Relaxed crystal structures

YAgTa2Te6 (P63/mcm), relaxed in r2SCAN+rVV10:
{"group": "P6_3/mcm", "cell": {"a": 6.848, "c": 14.03}, "sites": [["Ag", "2a", 0, 0, 0.25], ["Y", "2b", 0, 0, 0], ["Ta", "4c", "1/3", "2/3", 0.25], ["Te", "12k", 0.3663, 0, 0.1231]]}

YAgTa2Te6 (Cm), relaxed in r2SCAN+rVV10:
{"group": "Cm", "cell": {"a": 21.019, "b": 3.849, "c": 6.986, "beta": 90.28}, "sites": [["Y", "2a", 0, 0, 0], ["Ta", "2a", 0.694, 0, -0.0431], ["Ta", "2a", 0.3259, 0, -0.0348], ["Te", "2a", 0.1364, 0, 0.2066], ["Te", "2a", 0.8865, 0, 0.7337], ["Te", "2a", 0.5744, 0, 0.7516], ["Te", "2a", 0.4284, 0, 0.2586], ["Te", "2a", 0.7857, 0, 0.233], ["Te", "2a", 0.2302, 0, 0.692], ["Ag", "2a", 0.5523, 0, 0.3699]]}

YAgTa2Te6 (P3), relaxed in r2SCAN+rVV10:
{"group": "P3", "cell": {"a": 7.488, "c": 35.614}, "sites": [["Ta", "1a", 0, 0, 0], ["Ta", "3d", 0.5, 0.5, -0.0011], ["Te", "1b", "1/3", "2/3", 0.0488], ["Te", "3d", 0.8328, 0.1673, 0.0492], ["Te", "1c", "2/3", "1/3", 0.9488], ["Te", "3d", 0.1654, 0.8347, 0.9494], ["Ta", "1a", 0, 0, 0.1924], ["Ta", "3d", 0.5022, 0.5025, 0.1923], ["Te", "1b", "1/3", "2/3", 0.2426], ["Te", "3d", 0.8311, 0.1648, 0.2421], ["Te", "1c", "2/3", "1/3", 0.1423], ["Te", "3d", 0.1659, 0.8326, 0.1423], ["Ta", "1a", 0, 0, 0.8076], ["Ta", "3d", 0.4653, 0.5335, 0.8082], ["Te", "1b", "1/3", "2/3", 0.868], ["Te", "3d", 0.8306, 0.171, 0.853], ["Te", "1c", "2/3", "1/3", 0.7679], ["Te", "3d", 0.1682, 0.8416, 0.7542], ["Te", "3d", 0.3324, -0.0068, 0.3381], ["Y", "1a", 0, 0, 0.3844], ["Y", "1b", "1/3", "2/3", 0.3874], ["Y", "1c", "2/3", "1/3", 0.384], ["Te", "3d", 0.6716, 0.0056, 0.4384], ["Ag", "3d", 0.3324, -0.0082, 0.4733], ["Te", "3d", 0.3389, 0.0069, 0.5494], ["Y", "1a", 0, 0, 0.5957], ["Y", "1b", "1/3", "2/3", 0.5949], ["Y", "1c", "2/3", "1/3", 0.6002], ["Te", "3d", 0.665, -0.0153, 0.6486], ["Ag", "3d", 0.4435, 0.1103, 0.6958]]}

YAgTa2Te6 (P-1), relaxed in r2SCAN+rVV10:
{"group": "P-1", "cell": {"a": 7.285, "b": 7.588, "c": 35.106, "alpha": 93.92, "beta": 88.48, "gamma": 118.53}, "sites": [["Ta", "2i", 0.9678, 0.1871, -0.0021], ["Ta", "2i", 0.4694, 0.1864, -0.0021], ["Te", "2i", 0.3398, 0.4399, 0.0406], ["Te", "2i", 0.8395, 0.4399, 0.0406], ["Te", "2i", 0.338, 0.9416, 0.0585], ["Te", "2i", 0.8378, 0.9413, 0.0582], ["Ta", "2i", 0.9392, 0.6657, 0.1889], ["Ta", "2i", 0.4273, 0.6652, 0.1884], ["Ta", "2i", -0.0032, 0.2926, 0.192], ["Ta", "2i", 0.4957, 0.2911, 0.192], ["Te", "2i", 0.3038, 0.9193, 0.2309], ["Te", "2i", 0.8033, 0.9216, 0.2316], ["Te", "2i", 0.3019, 0.4147, 0.2486], ["Te", "2i", 0.801, 0.4156, 0.2488], ["Te", "2i", 0.1245, 0.0383, 0.1496], ["Te", "2i", 0.6247, 0.0385, 0.1494], ["Te", "2i", 0.1264, 0.5379, 0.1315], ["Te", "2i", 0.6284, 0.5411, 0.1328], ["Ag", "2i", 0.3446, 0.2748, 0.3218], ["Ag", "2i", 0.7118, -0.0668, 0.3085], ["Te", "2i", 0.3451, -0.0651, 0.3424], ["Te", "2i", -0.005, 0.294, 0.3467], ["Te", "2i", 0.6942, 0.6193, 0.347], ["Y", "2i", 0.0236, -0.026, 0.3963], ["Y", "2i", 0.3389, 0.6328, 0.3978], ["Y", "2i", 0.6625, 0.2971, 0.3998], ["Te", "2i", 0.6855, -0.0199, 0.4458], ["Te", "2i", -0.0067, 0.6429, 0.4476], ["Te", "2i", 0.3304, 0.3286, 0.449], ["Ag", "2i", 0.3302, -0.0063, 0.4748]]}

YAgTa2Te6 (P21/m), relaxed in r2SCAN+rVV10:
{"group": "P2_1/m", "cell": {"a": 9.398, "b": 3.784, "c": 15.486, "beta": 99.97}, "sites": [["Y", "2e", 0.3943, 0.25, 0.8421], ["Ag", "2e", 1.0007, 0.25, 0.6794], ["Ta", "2e", 0.1245, 0.25, 0.0341], ["Ta", "2e", 0.6393, 0.25, 0.4694], ["Te", "2e", 0.3571, 0.25, 0.1838], ["Te", "2e", 0.762, 0.25, 0.3071], ["Te", "2e", 0.1537, 0.25, 0.4646], ["Te", "2e", 0.6692, 0.25, 0.0111], ["Te", "2e", -0.0166, 0.25, 0.861], ["Te", "2e", 0.5424, 0.25, 0.6246]]}

YAgTe2 (P3m1), no spin, relaxed in r2SCAN+rVV10:
{"group": "P3m1", "cell": {"a": 4.456, "c": 7.281}, "sites": [["Y", "1a", 0, 0, 0], ["Te", "1b", "1/3", "2/3", 0.2476], ["Te", "1c", "2/3", "1/3", 0.777], ["Ag", "1c", "2/3", "1/3", 0.401]]}

YAgTa2Te6 (P-1), relaxed in r2SCAN+rVV10:
{"group": "P-1", "cell": {"a": 7.225, "b": 7.6, "c": 34.717, "alpha": 91.01, "beta": 94.07, "gamma": 118.47}, "sites": [["Ta", "2i", 0.967, 0.1853, -0.0021], ["Ta", "2i", 0.467, 0.1855, -0.0021], ["Te", "2i", 0.3587, 0.4398, 0.0408], ["Te", "2i", 0.8591, 0.4397, 0.0409], ["Te", "2i", 0.3659, 0.9411, 0.0594], ["Te", "2i", 0.8661, 0.9412, 0.0595], ["Ta", "2i", 0.0211, 0.6558, 0.1914], ["Ta", "2i", 0.5161, 0.6556, 0.1918], ["Ta", "2i", 0.0842, 0.2849, 0.1951], ["Ta", "2i", 0.586, 0.2893, 0.1951], ["Te", "2i", 0.4115, 0.9129, 0.2313], ["Te", "2i", 0.9158, 0.9151, 0.2356], ["Te", "2i", 0.4146, 0.4085, 0.253], ["Te", "2i", 0.915, 0.4085, 0.2528], ["Te", "2i", 0.1933, 0.0319, 0.152], ["Te", "2i", 0.6929, 0.0316, 0.1522], ["Te", "2i", 0.1865, 0.5302, 0.1337], ["Te", "2i", 0.6881, 0.5343, 0.1341], ["Ag", "2i", 0.0237, 0.9153, 0.3153], ["Ag", "2i", 0.432, 0.1619, 0.3909], ["Ag", "2i", 0.7506, 0.2658, 0.3284], ["Te", "2i", 0.7243, 0.6028, 0.3514], ["Te", "2i", 0.1341, 0.289, 0.3533], ["Te", "2i", 0.4067, 0.8909, 0.3329], ["Y", "2i", 0.1132, 0.6342, 0.3942], ["Y", "2i", 0.7802, 0.9701, 0.3951], ["Te", "2i", 0.4754, 0.6709, 0.4515], ["Te", "2i", 0.8034, 0.3245, 0.4477], ["Te", "2i", 0.1375, 0.9744, 0.4503], ["Y", "2i", 0.1734, 0.3356, 0.4982]]}

YAgTa2Te6 (Cm), relaxed in r2SCAN+rVV10:
{"group": "Cm", "cell": {"a": 7.105, "b": 11.766, "c": 7.528, "beta": 68.69}, "sites": [["Y", "2a", 0, 0, 0], ["Ta", "4b", 0.0076, 0.3677, -0.0464], ["Te", "2a", 0.2657, 0, 0.244], ["Te", "2a", 0.8025, 0, 0.6996], ["Te", "4b", 0.7155, 0.1876, 0.1991], ["Te", "4b", 0.2766, 0.1804, 0.7387], ["Ag", "2a", 0.5492, 0, 0.4808]]}

YAgTe2 (R-3m), no spin, relaxed in r2SCAN+rVV10:
{"group": "R-3m", "cell": {"a": 4.373, "c": 20.856}, "sites": [["Ag", "3a", 0, 0, 0], ["Y", "3b", 0, 0, 0.5], ["Te", "6c", 0, 0, 0.2517]]}

YAgTa2Te6 (P-1), relaxed in r2SCAN+rVV10:
{"group": "P-1", "cell": {"a": 6.845, "b": 7.771, "c": 23.019, "alpha": 85.82, "beta": 82.76, "gamma": 66.8}, "sites": [["Ag", "2i", 0.0026, 0.2336, 0.2894], ["Ag", "2i", 0.4799, 0.0947, 0.4111], ["Y", "2i", 0.2526, 0.5514, 0.455], ["Y", "2i", 0.2596, 0.3482, 0.6389], ["Ta", "2i", 0.1861, 0.1643, 0.8195], ["Ta", "2i", 0.1899, 0.0271, 0.961], ["Ta", "2i", 0.1852, 0.8863, 0.1114], ["Ta", "2i", 0.2106, 0.7533, 0.2604], ["Te", "2i", 0.2084, 0.8216, 0.8652], ["Te", "2i", 0.2124, 0.2108, 0.5223], ["Te", "2i", 0.2055, 0.6858, 0.0143], ["Te", "2i", 0.2051, 0.5471, 0.1679], ["Te", "2i", 0.221, 0.4325, 0.3295], ["Te", "2i", 0.2109, 0.0102, 0.7118], ["Te", "2i", 0.2661, 0.8812, 0.3742], ["Te", "2i", 0.2758, 0.6912, 0.5728], ["Te", "2i", 0.3274, 0.4466, 0.7576], ["Te", "2i", 0.3371, 0.298, 0.906], ["Te", "2i", 0.3344, 0.1568, 0.0536], ["Te", "2i", 0.3407, 0.0169, 0.2027]]}

YAgTa2Te6 (P-1), no spin, relaxed in r2SCAN+rVV10:
{"group": "P-1", "cell": {"a": 6.85, "b": 6.97, "c": 46.814, "alpha": 90, "beta": 90.14, "gamma": 90.76}, "sites": [["Ag", "2i", 0.2304, 0.0136, 0.3263], ["Ag", "2i", 0.2495, -0.0006, 0.4272], ["Ag", "2i", 0.25, 0.0002, 0.5245], ["Ag", "2i", 0.2523, 0.0035, 0.6232], ["Y", "2i", 0.2436, 0.4981, 0.3305], ["Y", "2i", 0.2491, 0.5003, 0.4269], ["Y", "2i", 0.2504, 0.5002, 0.5244], ["Y", "2i", 0.2538, 0.4996, 0.6217], ["Ta", "2i", 0.2713, 0.5021, 0.7165], ["Ta", "2i", 0.3104, 0.5063, 0.7916], ["Ta", "2i", 0.3003, 0.4997, 0.8683], ["Ta", "2i", 0.3115, 0.5028, 0.9425], ["Ta", "2i", 0.3041, 0.4996, 0.0201], ["Ta", "2i", 0.3124, 0.5014, 0.0936], ["Ta", "2i", 0.3107, 0.499, 0.1713], ["Ta", "2i", 0.3115, 0.4961, 0.2429], ["Te", "2i", 0.0615, 0.2816, 0.7534], ["Te", "2i", 0.0697, 0.2857, 0.8289], ["Te", "2i", 0.0665, 0.2832, 0.9054], ["Te", "2i", 0.0709, 0.2852, 0.9808], ["Te", "2i", 0.0686, 0.2821, 0.057], ["Te", "2i", 0.0734, 0.2844, 0.1323], ["Te", "2i", 0.0717, 0.277, 0.2076], ["Te", "2i", 0.0724, 0.2625, 0.2828], ["Te", "2i", 0.0935, 0.2364, 0.3787], ["Te", "2i", 0.097, 0.2416, 0.4757], ["Te", "2i", 0.0985, 0.2413, 0.573], ["Te", "2i", 0.1059, 0.2505, 0.6715], ["Te", "2i", 0.419, 0.7873, 0.7515], ["Te", "2i", 0.4143, 0.7873, 0.8298], ["Te", "2i", 0.4177, 0.7897, 0.9049], ["Te", "2i", 0.4173, 0.7831, 0.9814], ["Te", "2i", 0.4199, 0.7902, 0.0566], ["Te", "2i", 0.4213, 0.7822, 0.1327], ["Te", "2i", 0.4252, 0.7902, 0.2081], ["Te", "2i", 0.432, 0.7562, 0.2854], ["Te", "2i", 0.3993, 0.7627, 0.3783], ["Te", "2i", 0.4025, 0.7586, 0.4757], ["Te", "2i", 0.4038, 0.7591, 0.573], ["Te", "2i", 0.4007, 0.7538, 0.6712]]}
